Relaxed point defects in Fe3Co3Ge2 (Pmmm)

Each is one defect in a periodic cell, named by the atoms that it adds and removes. Nearby atoms may have rearranged, and its site needn't be the most stable one. Unless it was free, the lattice is the bulk crystal's, which may come from another functional.

One Fe vacancy (Co24Fe23Ge16, net moment 90.7 μB), relaxed in r2SCAN:
63
Lattice="0 7.9298 -5.9022 0 7.9298 5.9022 7.9382 0 5.9022" pbc="T T T"
Ge 0 6.012 -4.458
Ge 0 9.847 -4.458
Co 0 3.965 -2.951
Co 0 7.93 -2.937
Ge 0 5.943 -1.493
Ge 3.962 5.953 -1.485
Fe 1.99 7.93 -1.472
Ge 0 9.917 -1.493
Fe 6.003 7.93 -1.43
Co 1.993 1.996 0
Fe 0 3.938 0
Fe 3.969 3.965 0
Co 1.974 5.941 0
Fe 0 7.93 0
Fe 3.979 7.93 0
Co 1.974 9.919 0
Fe 0 11.922 0
Co 1.993 13.864 0
Fe 6.003 7.93 1.43
Ge 3.976 1.977 1.485
Fe 1.983 3.973 1.485
Fe 5.955 3.956 1.485
Ge 0 5.943 1.493
Ge 3.962 5.953 1.485
Fe 1.99 7.93 1.472
Ge 0 9.917 1.493
Ge 3.962 9.907 1.485
Fe 1.983 11.886 1.485
Fe 5.955 11.903 1.485
Co 1.982 1.975 2.933
Co 5.956 5.954 2.933
Co 0 7.93 2.937
Co 5.956 9.905 2.933
Co 1.982 13.884 2.933
Co 3.969 0 2.951
Co 5.956 1.975 2.969
Co 0 3.965 2.951
Co 3.969 3.965 2.951
Co 1.982 5.954 2.969
Co 3.969 7.93 2.951
Co 1.982 9.905 2.969
Co 3.969 11.895 2.951
Co 5.956 13.884 2.969
Ge 3.962 1.977 4.417
Fe 1.983 3.956 4.418
Fe 5.955 3.973 4.418
Ge 3.976 5.953 4.417
Fe 5.948 7.93 4.431
Ge 3.976 9.907 4.417
Fe 1.983 11.903 4.418
Fe 5.955 11.886 4.418
Ge 0 6.012 4.458
Fe 1.935 7.93 4.472
Ge 0 9.847 4.458
Co 5.945 1.996 5.902
Fe 3.969 3.965 5.902
Co 5.964 5.941 5.902
Fe 3.959 7.93 5.902
Co 5.964 9.919 5.902
Co 5.945 13.864 5.902
Fe 1.935 7.93 7.333
Ge 3.976 5.953 7.388
Fe 5.948 7.93 7.374

One Co vacancy (Co23Fe24Ge16, net moment 92.8 μB), relaxed in r2SCAN:
63
Lattice="0 7.9298 -5.9022 0 7.9298 5.9022 7.9382 0 5.9022" pbc="T T T"
Fe 0.009 7.939 -5.887
Ge 0.002 5.954 -4.416
Ge 0.069 9.912 -4.365
Co 0.003 3.967 -2.951
Co 1.985 5.973 -2.951
Fe 1.985 3.979 -1.481
Ge 0.002 5.954 -1.487
Fe 1.985 7.989 -1.504
Ge 0.069 9.912 -1.537
Fe 1.985 11.835 -1.504
Fe 0.009 3.956 0.015
Fe 3.96 3.956 0.015
Co 1.985 5.947 0
Co 5.954 5.947 0
Fe 0.009 7.939 -0.015
Fe 3.96 7.939 -0.015
Co 1.985 9.912 0.044
Fe 0.009 11.886 -0.015
Fe 1.985 0.059 1.504
Ge 3.9 1.982 1.537
Fe 1.985 3.906 1.504
Ge 0.002 5.941 1.487
Ge 3.967 5.941 1.487
Fe 1.985 7.916 1.481
Fe 5.945 7.931 1.471
Ge 3.977 9.912 1.486
Fe 1.985 11.908 1.481
Fe 5.945 11.893 1.471
Ge 3.967 13.884 1.487
Co 5.94 1.982 2.951
Co 3.983 3.973 2.951
Co 1.985 5.921 2.951
Co 5.954 5.947 2.951
Co 0.003 7.928 2.951
Co 3.966 7.928 2.951
Co 7.924 7.922 2.951
Co 1.985 9.912 2.951
Co 5.968 9.912 2.951
Co 3.966 11.897 2.951
Co 7.924 11.902 2.951
Ge 3.9 1.982 4.365
Fe 5.963 3.963 4.431
Ge 0.002 5.941 4.416
Ge 3.967 5.941 4.416
Fe 1.985 7.916 4.421
Fe 5.945 7.931 4.431
Ge 3.977 9.912 4.416
Fe 5.945 11.893 4.431
Ge 3.967 13.884 4.416
Co 5.954 1.982 5.902
Fe 3.96 3.956 5.887
Co 1.985 5.947 5.902
Co 5.954 5.947 5.902
Fe 3.96 7.939 5.917
Co 1.985 9.912 5.859
Co 5.954 9.912 5.902
Fe 5.963 7.931 7.374
Ge 7.931 9.912 7.388
Fe 5.963 11.893 7.374
Co 5.954 5.947 8.853
Co 3.983 7.922 8.853
Fe 5.963 7.931 10.333
Ge 7.931 9.912 10.318

One Ge vacancy (Co24Fe24Ge15, net moment 95.3 μB), relaxed in r2SCAN:
63
Lattice="0 7.9298 -5.9022 0 7.9298 5.9022 7.9382 0 5.9022" pbc="T T T"
Ge 0 6.008 -4.464
Co 0 7.929 -2.978
Co 0 3.951 -2.93
Ge 0 9.914 -1.572
Ge 0 5.944 -1.501
Fe 1.987 7.929 -1.491
Ge 0 1.856 -1.37
Fe 5.989 7.924 -1.427
Co 1.984 1.99 0.018
Fe 0 3.943 0.019
Co 1.965 5.946 -0.005
Fe 0 7.943 -0.015
Fe 3.964 7.926 -0.009
Co 1.956 9.914 -0.018
Co 5.954 9.92 0.018
Fe 0 11.91 -0.014
Fe 3.957 11.89 -0.005
Co 1.991 13.852 -0.005
Fe 0 1.943 1.424
Fe 5.989 7.916 1.428
Fe 1.997 3.981 1.479
Ge 3.962 5.948 1.478
Ge 0 5.98 1.507
Fe 1.987 7.936 1.471
Ge 0 9.921 1.501
Ge 3.944 9.904 1.478
Fe 1.977 11.877 1.484
Fe 5.941 11.911 1.479
Co 1.978 1.975 2.895
Co 0 3.969 2.911
Co 3.974 3.962 2.946
Co 5.957 5.944 2.931
Co 0 7.936 2.947
Co 3.963 7.926 2.947
Co 5.96 9.904 2.895
Co 3.964 11.892 2.946
Co 1.981 13.874 2.931
Co 5.965 1.97 2.981
Co 1.984 5.958 2.968
Co 1.973 9.9 2.981
Co 5.954 13.888 2.968
Ge 3.959 1.976 4.414
Fe 1.982 3.952 4.403
Fe 5.95 3.966 4.422
Ge 3.978 5.947 4.415
Fe 5.951 7.929 4.411
Ge 3.979 9.906 4.414
Fe 1.988 11.895 4.422
Fe 5.956 11.882 4.403
Ge 3.96 13.877 4.415
Ge 0 6.007 4.455
Fe 1.949 7.924 4.475
Co 5.973 5.946 5.897
Fe 3.974 7.926 5.894
Co 5.982 9.914 5.884
Fe 3.981 11.89 5.897
Co 5.947 13.852 5.897
Fe 1.949 7.916 7.33
Ge 3.976 5.948 7.38
Fe 5.951 7.936 7.373
Ge 3.994 9.904 7.38
Fe 5.961 11.877 7.386
Co 3.975 7.926 8.85
